Relaxed structures from a DFT study of Ti on Al's site in a stack of amorphous Al2O3 between TiN(001) electrodes

They can include metastable forms and reference structures, such as a clean host or a free molecule. Learned potentials proposed many of the starting structures, and made any amorphous part.

A periodic cell (Al67N65O102Ti66), relaxed in r2SCAN:
300
Lattice="10.79 0 0 0 10.79 0 0.0712 -0.8978 25.9764" pbc="T T T"
N 6.672 0.226 0.049
N 8.291 2.719 0.028
Ti 10.275 3.112 0.02
Ti 1.205 5.701 0.028
N 0.831 7.708 0.022
N 9.118 9.352 0.038
Ti 8.694 0.622 0.067
Ti 2.066 1.444 0.088
Ti 5.497 6.503 0.066
N 7.477 6.913 0.081
Ti 9.507 7.325 0.051
Ti 2.896 8.162 0.102
Ti 7.116 8.984 0.138
Ti 0.348 9.705 0.122
Ti 4.633 10.633 0.1
Ti 1.654 3.562 2.046
N 3.738 3.978 2.041
Ti 3.329 6.048 2.013
N 8.724 0.653 2.147
Ti 10.793 1.083 2.109
N 2.074 1.486 2.106
Ti 4.143 1.906 2.063
N 6.226 2.318 2.082
Ti 8.306 2.731 2.133
N 10.373 3.146 2.083
Ti 5.818 4.394 2.098
N 7.884 4.801 2.105
Ti 9.953 5.206 2.084
N 1.249 5.633 2.07
N 5.404 6.469 2.114
N 9.549 7.288 2.139
Ti 0.846 7.697 2.127
N 2.908 8.125 2.125
Ti 4.986 8.548 2.105
N 7.059 8.959 2.136
Ti 2.493 10.198 2.095
N 4.57 10.623 2.119
Ti 6.647 0.254 2.152
Ti 7.468 6.872 2.152
Ti 9.14 9.358 2.175
N 0.423 9.78 2.154
N 10.791 1.072 4.224
Ti 2.075 1.486 4.19
N 4.154 1.905 4.201
Ti 6.231 2.32 4.227
N 8.306 2.73 4.219
Ti 10.377 3.15 4.199
N 1.663 3.562 4.191
Ti 3.736 3.98 4.191
N 5.811 4.393 4.196
Ti 7.885 4.803 4.23
N 9.964 5.217 4.199
Ti 1.261 5.641 4.207
N 3.322 6.051 4.198
Ti 5.381 6.464 4.207
N 7.475 6.881 4.248
Ti 2.911 8.122 4.202
N 4.984 8.542 4.218
Ti 0.426 9.78 4.242
N 2.494 10.201 4.223
Ti 4.557 10.622 4.204
N 6.645 0.243 4.252
Ti 8.729 0.66 4.258
Ti 9.554 7.285 4.261
N 0.832 7.706 4.254
Ti 7.058 8.957 4.262
N 9.131 9.37 4.278
N 4.56 -0.172 6.327
Ti 10.8 1.072 6.347
N 2.077 1.488 6.301
Ti 4.144 1.918 6.327
N 6.231 2.317 6.295
Ti 8.31 2.725 6.321
N 10.385 3.152 6.34
Ti 1.673 3.574 6.326
N 3.734 3.977 6.271
Ti 5.785 4.389 6.291
N 7.892 4.81 6.32
Ti 9.995 5.231 6.31
N 1.252 5.638 6.316
N 5.391 6.468 6.311
N 2.904 8.122 6.35
Ti 4.969 8.539 6.341
N 7.054 8.955 6.346
N 0.418 9.782 6.347
Ti 6.644 0.221 6.354
N 8.721 0.657 6.362
Ti 3.317 6.032 6.372
Ti 7.473 6.9 6.358
N 9.551 7.292 6.358
Ti 0.832 7.702 6.375
Ti 9.135 9.37 6.376
Ti 2.485 10.201 6.359
Ti 2.005 1.438 8.342
Ti 6.3 2.404 8.303
Ti 3.803 3.973 8.296
Ti 7.903 4.757 8.337
Ti 1.218 5.653 8.35
Ti 5.4 6.458 8.341
Ti 4.48 -0.24 8.377
Ti 8.808 0.731 8.397
Ti 10.301 3.188 8.426
N 5.827 4.391 8.418
N 9.959 5.239 8.409
Ti 9.549 7.223 8.365
Ti 2.951 8.186 8.442
Ti 6.975 8.946 8.373
Ti 0.457 9.79 8.381
N 6.651 0.25 8.538
N 10.797 1.075 8.517
N 4.157 1.921 8.487
N 8.314 2.739 8.492
N 1.655 3.586 8.497
N 4.995 8.525 8.482
N 2.457 10.217 8.532
N 3.357 6.03 8.593
N 7.472 6.865 8.605
N 9.135 9.351 8.588
N 0.794 7.68 8.662
O 4.711 0.085 10.432
Al 6.603 0.444 10.412
Al 4.136 1.981 10.419
Al 1.621 3.586 10.44
O 3.566 3.874 10.441
O 2.196 1.642 10.454
O 6.113 2.283 10.476
O 10.589 3.552 10.512
Al 3.558 5.802 10.502
Al 7.223 6.81 10.505
O 2.691 7.994 10.548
O 7.246 8.778 10.518
O 8.514 0.363 10.598
O 7.879 5.007 10.626
O 5.412 6.4 10.629
Al 9.123 9.327 10.566
O 0.257 9.62 10.607
O 1.585 5.639 10.742
Al 0.811 7.781 10.685
O 9.68 7.482 10.877
Al 1.183 0.283 11.113
Ti 3.776 9.357 11.201
Al 6.839 3.673 11.331
Al 9.372 4.342 11.456
O 10.709 1.14 12.026
O 8.348 2.904 11.961
Al 8.908 1.203 12.131
O 6.632 0.047 12.18
O 4.356 1.913 12.236
O 2.419 10.316 12.174
O 1.672 3.425 12.251
O 3.576 6.01 12.314
Al 6.894 8.997 12.319
O 7.303 7.08 12.378
O 5.118 8.552 12.419
Al 1.828 5.859 12.548
Al 5.354 6.459 12.537
O 8.748 9.175 12.542
O 5.962 4.593 12.587
O 0.934 7.478 12.649
O 9.77 5.44 12.842
Al 9.188 7.256 12.756
Al 3.103 2.761 13.01
Al 0.597 2.279 13.135
Al 5.532 0.948 13.201
O 2.047 1.582 13.839
O 8.88 0.642 13.851
O 1.488 5.03 14.043
Al 2.665 -0.187 14.068
O 4.485 -0.121 14.065
O 6.39 2.148 14.071
Al 5.704 3.694 14.073
O 10.127 2.945 14.167
Al 1.299 8.261 14.244
O 3.908 3.648 14.286
O 5.194 6.987 14.3
O 2.971 8.745 14.287
Al 4.775 8.804 14.36
Al 8.616 9.684 14.351
Al 10.6 4.672 14.481
O 6.794 9.416 14.508
O 9.314 7.969 14.579
O 0.799 9.962 14.657
Al 9.102 1.675 15.282
O 6.261 4.73 15.398
Al 2.617 4.085 15.474
O 9.407 5.453 15.543
O 0.878 7.159 15.548
Al 4.938 5.944 15.635
O 3.212 5.665 15.949
O 2.698 0.453 15.95
O 0.921 3.954 16.048
O 8.394 -0.116 16.145
Al 0.984 0.078 16.144
Al 9.953 7.133 16.119
Al 7.936 4.713 16.182
Al 6.438 10.082 16.233
O 8.117 2.877 16.283
O 4.902 9.071 16.267
O 10.585 1.418 16.36
O 5.799 1.011 16.624
Al 4.011 1.322 16.753
O 3.459 3.045 16.863
Al 1.82 6.249 16.938
O 5.185 6.539 17.242
O 9.87 8.606 17.238
Al 0.351 2.872 17.275
Al 6.812 2.252 17.413
Al 4.204 8.019 17.526
O 7.755 5.713 17.558
O 2.449 7.818 17.631
O 1.074 -0.6 17.795
O 0.185 6.544 17.759
O 7.055 9.425 17.837
Al 8.78 9.885 17.768
O 6.006 3.651 18.125
Al 0.739 8.397 18.11
Al 6.2 5.451 18.219
O 1.933 4.957 18.278
O 3.828 0.738 18.393
O 1.526 2.198 18.409
O 10.065 3.768 18.374
Al 2.849 3.482 18.588
Al 2.083 0.544 18.679
O 7.898 1.489 18.7
Al 0.216 5.272 19.085
O 4.762 8.103 19.196
Al 8.915 2.838 19.351
Al 6.31 8.891 19.357
O 9.272 9.962 19.513
O 5.468 5.51 19.82
O 0.477 8.323 19.872
O 9.64 6.17 20.024
O 5.73 1.91 20.084
O 3.74 3.321 20.101
O 7.754 3.883 20.133
O 5.761 -0.475 20.172
Al 4.323 0.736 20.21
Al 6.988 0.785 20.198
Al 5.699 3.684 20.158
O 7.543 7.989 20.176
Al 9.435 8.01 20.241
O 2.481 0.228 20.282
O 10.011 1.946 20.421
Al 4.504 6.846 20.514
O 0.909 4.471 20.603
O 2.778 6.733 20.684
Al 9.656 0.244 20.931
Al 8.65 5.116 21.049
Al 1.715 8.04 21.142
Al 0.199 3.057 21.492
O 7.984 0.366 21.575
Al 1.644 5.415 21.944
O 5.357 7.566 21.877
O 0.172 0.039 22.026
Al 2.024 0.378 21.978
O 3.991 1.108 21.985
O 1.731 2.318 22.043
Al 3.773 3.098 22.032
O 5.565 3.705 21.986
Al 7.273 7.692 21.973
O 9.164 8.198 21.999
O 9.66 4.094 22.067
O 7.487 5.912 22.063
O 2.379 9.319 22.101
O 0.822 6.949 22.227
O 3.224 4.836 22.45
Al 6.602 4.679 23.066
Al 10.347 7.674 23.225
Al 7.407 -0.2 23.281
O 6.835 8.828 23.335
O 0.952 4.416 23.561
Al 5.066 8.16 23.604
Al 4.424 0.884 23.788
O 6.212 0.973 23.828
O 3.565 2.649 23.845
Al 9.789 4.497 23.845
Al 10.728 0.132 23.885
O 1.988 0.359 23.861
O 10.681 2.021 23.926
Al 1.625 2.651 23.913
Al 3.727 5.638 23.92
O 5.481 5.717 23.942
O 3.305 7.402 23.862
Al 2.46 9.201 23.906
O 4.295 9.782 23.907
O 8.969 -0.222 24.017
O 7.97 4.052 23.986
O 9.654 6.297 24.007
O 0.508 8.984 24.004
N 3.38 5.172 25.714
N 4.234 0.979 25.834
N 10.018 4.299 25.83
N 5.133 7.714 25.812
N 10.858 0.149 25.934
N 1.729 2.657 25.86
N 5.883 3.494 25.927
N 2.539 9.279 25.902
Ti 6.373 1.411 25.959
Ti 3.898 3.064 25.954
Ti 7.887 3.881 25.963

A periodic cell (Al67N65O102Ti66), relaxed in r2SCAN:
300
Lattice="10.79 0 0 0 10.79 0 0.0712 -0.8978 25.9764" pbc="T T T"
N 8.282 2.706 0.038
Ti 10.261 3.089 0.033
N 0.825 7.687 0.032
N 6.666 0.211 0.058
Ti 8.687 0.607 0.076
Ti 2.061 1.418 0.099
Ti 5.487 6.498 0.067
N 7.466 6.903 0.086
Ti 9.498 7.314 0.06
Ti 2.892 8.144 0.108
Ti 7.108 8.971 0.146
N 9.113 9.338 0.051
Ti 0.342 9.685 0.125
Ti 4.633 10.611 0.1
Ti 3.322 6.032 2.032
Ti 10.789 1.068 2.119
N 2.073 1.478 2.11
Ti 4.145 1.9 2.063
N 6.222 2.311 2.091
Ti 8.294 2.72 2.147
N 10.37 3.135 2.096
Ti 1.657 3.56 2.066
N 3.735 3.969 2.057
Ti 5.811 4.393 2.106
N 7.878 4.795 2.116
Ti 9.945 5.2 2.108
N 1.244 5.621 2.074
N 5.398 6.461 2.123
N 9.545 7.28 2.149
Ti 0.845 7.679 2.132
N 2.906 8.112 2.128
Ti 4.983 8.537 2.091
N 7.054 8.95 2.146
Ti 2.489 10.185 2.113
N 4.568 10.613 2.117
Ti 6.647 0.244 2.167
N 8.719 0.644 2.156
Ti 7.462 6.863 2.164
Ti 9.135 9.353 2.181
N 0.419 9.767 2.158
N 10.791 1.073 4.228
Ti 2.08 1.488 4.194
N 4.158 1.904 4.21
Ti 6.229 2.324 4.242
N 8.306 2.733 4.233
Ti 10.377 3.151 4.214
N 1.663 3.564 4.202
Ti 3.741 3.981 4.205
N 5.813 4.395 4.215
Ti 7.882 4.806 4.249
N 9.963 5.219 4.214
Ti 1.258 5.641 4.23
N 3.323 6.048 4.209
Ti 5.388 6.467 4.22
Ti 2.918 8.115 4.2
N 4.987 8.541 4.24
Ti 0.419 9.774 4.248
N 2.496 10.197 4.209
Ti 4.569 10.618 4.201
N 6.65 0.246 4.259
Ti 8.729 0.66 4.262
N 7.476 6.882 4.261
Ti 9.551 7.288 4.271
N 0.834 7.703 4.265
Ti 7.059 8.953 4.269
N 9.132 9.371 4.289
N 4.571 -0.157 6.309
Ti 10.799 1.085 6.343
N 2.084 1.492 6.291
Ti 4.157 1.921 6.342
N 6.238 2.324 6.316
Ti 8.315 2.735 6.335
N 10.389 3.166 6.349
Ti 1.676 3.584 6.333
N 3.74 3.977 6.293
Ti 5.792 4.392 6.323
N 7.896 4.821 6.336
Ti 9.996 5.246 6.316
N 1.258 5.646 6.342
N 5.401 6.474 6.336
N 2.907 8.128 6.325
N 0.426 9.792 6.349
Ti 2.494 10.207 6.302
Ti 6.659 0.239 6.352
N 8.729 0.671 6.376
Ti 3.327 6.035 6.384
Ti 7.478 6.913 6.375
N 9.559 7.308 6.381
Ti 0.843 7.709 6.395
Ti 4.975 8.559 6.419
N 7.063 8.968 6.353
Ti 9.141 9.387 6.396
Ti 2.023 1.415 8.318
Ti 6.302 2.405 8.337
Ti 3.806 3.962 8.324
Ti 4.493 -0.178 8.367
Ti 8.817 0.747 8.423
Ti 10.31 3.209 8.428
Ti 7.918 4.796 8.361
N 9.966 5.268 8.402
Ti 1.214 5.67 8.38
Ti 5.433 6.423 8.372
Ti 9.563 7.26 8.411
Ti 2.924 8.217 8.407
Ti 7.053 8.993 8.38
Ti 0.46 9.82 8.375
N 2.477 10.225 8.418
N 6.671 0.272 8.539
N 10.806 1.094 8.509
N 4.162 1.922 8.519
N 8.323 2.762 8.51
N 1.669 3.577 8.501
N 5.839 4.404 8.482
N 4.991 8.556 8.489
N 3.366 6.044 8.606
N 7.477 6.913 8.619
N 9.139 9.386 8.649
N 0.825 7.726 8.706
O 2.221 1.514 10.416
Al 1.631 3.374 10.42
O 4.751 0.003 10.458
Al 6.635 0.349 10.461
Al 4.151 1.852 10.487
O 6.093 2.244 10.498
O 10.633 3.651 10.45
O 3.518 3.894 10.457
Al 3.494 5.785 10.495
O 2.923 8.229 10.538
Ti 4.762 8.753 10.458
O 8.535 0.375 10.626
O 7.92 5.042 10.586
O 5.412 6.651 10.622
Al 7.445 6.898 10.561
O 6.978 8.965 10.594
Al 1.143 7.879 10.674
Al 9.175 9.379 10.652
O 0.349 9.627 10.702
O 1.576 5.959 10.753
O 9.284 7.486 10.79
Al 6.855 3.698 11.216
Al 1.106 0.371 11.281
Al 9.406 4.347 11.458
O 10.623 1.384 11.938
O 8.322 2.966 11.945
Al 8.884 1.284 12.168
O 1.727 3.316 12.176
O 6.679 0.135 12.26
O 4.286 1.99 12.327
O 3.583 6.009 12.278
O 7.291 7.121 12.437
O 6.008 4.65 12.456
O 5.173 8.546 12.54
O 8.838 9.197 12.543
Al 1.817 6.034 12.555
Al 5.377 6.538 12.551
O 0.909 7.629 12.614
Al 6.935 9.098 12.599
O 9.76 5.468 12.814
Al 9.133 7.242 12.788
O 1.814 0.438 12.915
Al 3.252 3.22 13.031
Al 5.527 1.022 13.216
Al 0.855 2.131 13.25
O 8.924 0.688 13.86
O 1.47 5.069 13.92
Al 5.939 3.797 13.993
O 4.586 -0.128 14.133
O 6.42 2.19 14.086
Al 2.847 -0.096 14.188
O 10.246 2.906 14.173
O 4.199 4.073 14.307
O 5.032 6.915 14.316
Al 1.085 8.345 14.279
Al 4.604 8.689 14.319
O 2.775 8.9 14.263
O 2.282 2.47 14.378
Al 10.635 4.649 14.442
Al 8.939 9.725 14.427
O 9.332 7.872 14.547
O 7.023 9.417 14.495
O 0.222 9.844 14.863
Al 9.169 1.723 15.27
O 6.439 4.796 15.334
Al 2.596 3.888 15.451
O 9.429 5.41 15.525
Al 4.804 5.67 15.503
O 0.855 7.144 15.538
O 2.579 0.402 15.895
O 3.108 5.52 15.959
O 0.896 4.125 16.111
Al 9.932 7.074 16.113
Al 6.465 10.012 16.137
O 8.495 -0.086 16.185
Al 0.84 0.035 16.177
Al 7.992 4.702 16.213
O 4.894 8.983 16.174
O 8.147 2.859 16.294
O 10.622 1.485 16.381
O 5.784 0.937 16.597
Al 3.989 1.241 16.74
O 3.473 2.96 16.879
Al 1.74 6.092 16.881
O 5.125 6.364 17.118
Al 0.367 2.936 17.276
O 9.83 8.524 17.269
Al 6.822 2.19 17.359
Al 4.198 7.863 17.411
O 7.775 5.668 17.611
O 2.435 7.716 17.58
O 0.153 6.481 17.741
O 7.056 9.387 17.768
Al 8.784 9.855 17.76
O 1.042 10.145 17.802
O 6.023 3.579 18.109
Al 6.173 5.385 18.147
Al 0.747 8.314 18.057
O 1.91 4.909 18.328
O 3.777 0.64 18.365
O 1.513 2.184 18.408
O 10.038 3.75 18.394
Al 2.853 3.447 18.584
Al 2.03 0.519 18.684
O 7.869 1.455 18.707
Al 0.168 5.244 19.063
O 4.799 8.018 19.08
Al 8.885 2.802 19.347
Al 6.31 8.863 19.278
O 9.266 9.943 19.516
O 5.467 5.459 19.776
O 0.483 8.293 19.83
O 9.631 6.143 20.033
O 5.732 -0.523 20.123
O 5.697 1.869 20.107
O 3.723 3.294 20.11
Al 4.294 0.698 20.197
Al 6.961 0.742 20.184
Al 5.713 3.647 20.158
O 7.753 3.833 20.19
O 7.535 7.987 20.155
Al 9.428 7.994 20.204
O 2.442 0.243 20.291
O 10.003 1.936 20.427
Al 4.561 6.834 20.439
O 0.917 4.471 20.577
O 2.812 6.772 20.623
Al 9.642 0.23 20.932
Al 8.66 5.086 21.077
Al 1.714 8.101 21.1
Al 0.212 3.065 21.455
O 7.961 0.336 21.569
Al 1.833 5.554 21.621
O 5.35 7.547 21.838
Al 7.278 7.68 21.946
O 0.161 0.025 22.033
Al 2.014 0.389 21.996
O 3.961 1.084 21.991
Al 3.756 3.074 22.036
O 5.544 3.697 21.991
O 9.181 8.16 21.975
O 1.706 2.334 22.08
O 9.722 4.102 22.103
O 7.481 5.898 22.066
O 2.391 9.328 22.097
O 0.876 6.934 22.168
O 3.171 4.814 22.437
Al 6.59 4.669 23.072
Al 10.383 7.624 23.184
Al 7.396 -0.222 23.276
O 6.824 8.805 23.314
Al 5.056 8.13 23.576
Al 4.413 0.866 23.795
O 6.202 0.952 23.832
Al 10.715 0.104 23.892
O 1.981 0.337 23.874
O 3.554 2.639 23.858
O 0.951 4.369 23.857
Al 9.827 4.481 23.885
Al 3.675 5.609 23.921
O 5.441 5.699 23.934
O 3.297 7.385 23.853
Al 2.457 9.182 23.906
O 4.293 9.757 23.909
O 8.955 -0.246 24.023
O 10.67 1.977 23.977
Al 1.603 2.644 23.96
O 7.974 4.051 23.991
O 9.681 6.282 24.016
O 0.512 8.947 23.995
N 3.371 5.156 25.727
N 4.228 0.961 25.839
N 5.125 7.694 25.819
N 10.85 0.12 25.948
N 1.729 2.612 25.912
N 5.876 3.481 25.934
N 9.982 4.284 25.891
N 2.535 9.257 25.907
Ti 6.365 1.396 25.964
Ti 3.89 3.049 25.966
Ti 7.878 3.869 25.965
Ti 1.254 4.781 25.963

A periodic cell (Al68N65O102Ti65), relaxed in r2SCAN:
300
Lattice="10.79 0 0 0 10.79 0 0.0712 -0.8978 25.9764" pbc="T T T"
N 8.284 2.703 0.043
Ti 10.263 3.087 0.037
N 0.827 7.686 0.034
N 6.666 0.208 0.058
Ti 8.687 0.604 0.078
Ti 2.064 1.417 0.101
Ti 5.487 6.496 0.069
N 7.467 6.902 0.089
Ti 9.5 7.312 0.064
Ti 2.894 8.145 0.107
Ti 7.109 8.967 0.148
N 9.111 9.338 0.056
Ti 0.343 9.686 0.128
Ti 4.634 10.608 0.099
Ti 3.323 6.034 2.037
Ti 10.786 1.062 2.125
N 2.074 1.476 2.114
Ti 4.151 1.899 2.067
N 6.225 2.31 2.097
N 10.37 3.134 2.099
Ti 1.661 3.555 2.069
N 3.737 3.966 2.062
Ti 5.809 4.388 2.109
N 7.879 4.794 2.121
Ti 9.949 5.203 2.113
N 1.245 5.62 2.076
N 5.398 6.457 2.128
Ti 0.845 7.682 2.134
N 2.906 8.111 2.133
Ti 4.982 8.534 2.1
N 7.056 8.948 2.15
Ti 2.491 10.185 2.104
N 4.569 10.612 2.124
Ti 6.649 0.243 2.164
N 8.72 0.643 2.159
Ti 8.293 2.723 2.151
Ti 7.462 6.86 2.166
N 9.546 7.279 2.154
Ti 9.14 9.347 2.184
N 0.421 9.765 2.163
N 10.794 1.072 4.233
Ti 2.083 1.484 4.2
N 4.159 1.906 4.213
Ti 6.232 2.323 4.245
N 8.309 2.73 4.24
Ti 10.381 3.15 4.217
N 1.665 3.562 4.208
Ti 3.744 3.974 4.206
N 5.814 4.391 4.223
N 9.966 5.216 4.22
Ti 1.26 5.638 4.229
N 3.325 6.045 4.213
Ti 5.389 6.461 4.237
Ti 2.915 8.118 4.222
N 4.99 8.538 4.231
Ti 0.425 9.775 4.25
N 2.498 10.198 4.209
Ti 4.567 10.621 4.226
N 6.652 0.244 4.261
Ti 8.731 0.659 4.269
Ti 7.883 4.802 4.252
N 7.48 6.88 4.266
Ti 9.557 7.288 4.273
N 0.834 7.701 4.265
Ti 7.062 8.953 4.288
N 9.136 9.371 4.292
N 4.574 -0.166 6.307
Ti 10.802 1.09 6.347
N 2.087 1.493 6.296
Ti 4.157 1.917 6.348
N 6.239 2.323 6.328
Ti 8.318 2.731 6.346
Ti 1.676 3.586 6.342
N 3.742 3.981 6.314
Ti 5.797 4.401 6.339
N 7.897 4.82 6.343
Ti 9.995 5.24 6.322
N 1.26 5.644 6.344
N 5.403 6.473 6.336
N 2.919 8.128 6.324
Ti 2.5 10.203 6.312
Ti 6.661 0.234 6.359
N 8.732 0.668 6.383
N 10.39 3.164 6.356
Ti 3.33 6.04 6.382
Ti 7.478 6.913 6.379
N 9.557 7.306 6.389
Ti 0.844 7.7 6.402
Ti 4.992 8.548 6.371
N 7.064 8.965 6.353
Ti 9.133 9.383 6.401
N 0.425 9.789 6.354
Ti 4.494 -0.164 8.325
Ti 2.027 1.406 8.322
Ti 8.821 0.739 8.431
Ti 6.305 2.395 8.354
Ti 10.312 3.213 8.44
Ti 3.82 3.95 8.363
Ti 7.913 4.794 8.371
N 9.969 5.27 8.406
Ti 1.219 5.685 8.383
Ti 5.426 6.433 8.362
Ti 9.582 7.263 8.425
Ti 2.922 8.211 8.371
Ti 7.041 8.98 8.367
Ti 0.474 9.816 8.374
N 2.49 10.215 8.431
N 6.671 0.261 8.535
N 10.81 1.091 8.518
N 4.163 1.902 8.545
N 8.326 2.758 8.525
N 1.671 3.576 8.497
N 5.84 4.401 8.51
N 3.366 6.047 8.578
N 7.476 6.916 8.617
N 4.982 8.577 8.578
N 0.851 7.739 8.725
N 9.145 9.38 8.664
O 2.237 1.514 10.422
Al 1.656 3.407 10.415
O 4.742 -0.113 10.465
Al 6.628 0.256 10.457
Al 4.159 1.733 10.5
O 6.079 2.192 10.503
O 10.644 3.668 10.455
O 3.493 3.974 10.46
Al 3.487 5.89 10.487
O 3.046 8.164 10.524
O 8.541 0.34 10.627
O 7.906 5.043 10.585
O 5.395 6.699 10.624
Al 7.417 6.901 10.552
Al 4.795 8.739 10.612
O 6.863 8.986 10.595
Al 1.251 7.908 10.691
Al 9.236 9.374 10.657
O 0.388 9.623 10.716
O 1.574 5.994 10.752
O 9.233 7.493 10.793
Al 6.837 3.676 11.185
Al 1.106 0.389 11.282
Al 9.395 4.349 11.45
O 10.613 1.389 11.936
O 8.312 2.96 11.924
Al 8.868 1.276 12.157
O 1.725 3.322 12.171
O 6.689 0.141 12.267
O 4.282 1.973 12.32
O 3.58 6.014 12.291
O 6.001 4.643 12.434
O 7.256 7.134 12.436
Al 5.366 6.519 12.538
O 5.129 8.577 12.474
O 8.827 9.194 12.539
Al 1.816 6.034 12.554
O 0.953 7.648 12.613
Al 6.923 9.101 12.584
O 9.741 5.475 12.812
Al 9.095 7.239 12.788
O 1.808 0.446 12.916
Al 3.262 3.232 13.001
Al 5.538 1.031 13.217
Al 0.855 2.143 13.241
O 8.916 0.687 13.857
O 1.457 5.071 13.914
Al 5.942 3.807 13.981
O 4.587 -0.113 14.13
O 6.426 2.202 14.085
Al 2.847 -0.071 14.188
O 10.242 2.914 14.165
O 4.203 4.082 14.29
O 5.042 6.945 14.294
Al 1.104 8.356 14.277
Al 4.612 8.718 14.306
O 2.785 8.924 14.268
O 2.293 2.476 14.361
Al 10.627 4.657 14.436
Al 8.921 9.722 14.427
O 9.302 7.87 14.549
O 6.982 9.406 14.476
O 0.217 9.84 14.861
Al 9.169 1.745 15.246
O 6.441 4.816 15.315
Al 2.601 3.891 15.437
O 9.428 5.412 15.525
Al 4.804 5.694 15.482
O 0.85 7.15 15.528
O 2.571 0.416 15.897
O 3.108 5.529 15.939
O 0.899 4.122 16.104
Al 9.929 7.079 16.105
Al 6.466 10.012 16.136
O 8.468 -0.12 16.171
Al 0.832 0.036 16.174
Al 7.987 4.709 16.207
O 4.889 8.993 16.173
O 8.142 2.864 16.282
O 10.604 1.482 16.374
O 5.783 0.94 16.593
Al 3.989 1.247 16.738
O 3.476 2.966 16.871
Al 1.74 6.094 16.871
O 5.122 6.373 17.105
Al 0.364 2.934 17.266
O 9.828 8.521 17.27
Al 6.822 2.192 17.352
Al 4.196 7.871 17.406
O 7.768 5.671 17.605
O 2.432 7.718 17.572
O 0.155 6.48 17.734
O 7.047 9.382 17.774
Al 8.774 9.845 17.758
O 1.039 10.146 17.799
O 6.023 3.581 18.099
Al 6.165 5.387 18.137
Al 0.746 8.313 18.054
O 1.914 4.912 18.32
O 3.777 0.644 18.362
O 1.513 2.184 18.396
O 10.038 3.749 18.387
Al 2.853 3.448 18.576
Al 2.03 0.52 18.679
O 7.87 1.454 18.698
Al 0.171 5.243 19.057
O 4.793 8.016 19.077
Al 8.886 2.801 19.341
Al 6.303 8.861 19.284
O 9.263 9.942 19.512
O 5.462 5.457 19.767
O 0.482 8.292 19.828
O 9.632 6.141 20.028
O 5.729 -0.522 20.125
O 5.7 1.87 20.101
O 3.721 3.291 20.105
Al 4.293 0.703 20.195
Al 6.961 0.74 20.178
Al 5.713 3.648 20.155
O 7.753 3.832 20.184
O 7.534 7.986 20.154
Al 9.427 7.992 20.202
O 2.44 0.247 20.288
O 10.004 1.935 20.422
Al 4.556 6.83 20.434
O 0.918 4.47 20.573
O 2.807 6.77 20.622
Al 9.642 0.23 20.929
Al 8.661 5.084 21.073
Al 1.711 8.099 21.1
Al 0.212 3.064 21.453
O 7.961 0.337 21.565
Al 1.829 5.551 21.623
O 5.349 7.545 21.829
Al 7.28 7.677 21.943
O 0.159 0.025 22.031
Al 2.013 0.389 21.994
O 3.961 1.086 21.989
Al 3.756 3.074 22.036
O 5.544 3.699 21.987
O 9.181 8.157 21.974
O 1.706 2.334 22.079
O 9.722 4.101 22.102
O 7.481 5.895 22.063
O 2.391 9.327 22.094
O 0.874 6.933 22.169
O 3.172 4.814 22.437
Al 6.591 4.668 23.072
Al 10.382 7.623 23.186
Al 7.396 -0.221 23.275
O 6.821 8.805 23.307
Al 5.052 8.136 23.56
Al 4.413 0.868 23.795
O 6.202 0.952 23.832
Al 10.714 0.103 23.893
O 1.981 0.335 23.872
O 3.555 2.639 23.858
O 0.95 4.369 23.856
Al 9.826 4.48 23.886
Al 3.677 5.608 23.921
O 5.444 5.699 23.934
O 3.302 7.386 23.851
Al 2.456 9.184 23.906
O 4.292 9.758 23.907
O 8.954 -0.248 24.023
O 10.671 1.976 23.978
Al 1.603 2.645 23.962
O 7.975 4.05 23.992
O 9.679 6.282 24.018
O 0.511 8.946 23.995
N 3.373 5.155 25.727
N 4.228 0.959 25.842
N 5.123 7.69 25.837
N 1.729 2.613 25.913
N 5.876 3.48 25.938
N 9.983 4.282 25.893
N 2.537 9.256 25.905
N 10.852 0.12 25.951
Ti 6.365 1.394 25.969
Ti 3.888 3.046 25.971
Ti 7.879 3.869 25.971
Ti 1.253 4.781 25.967
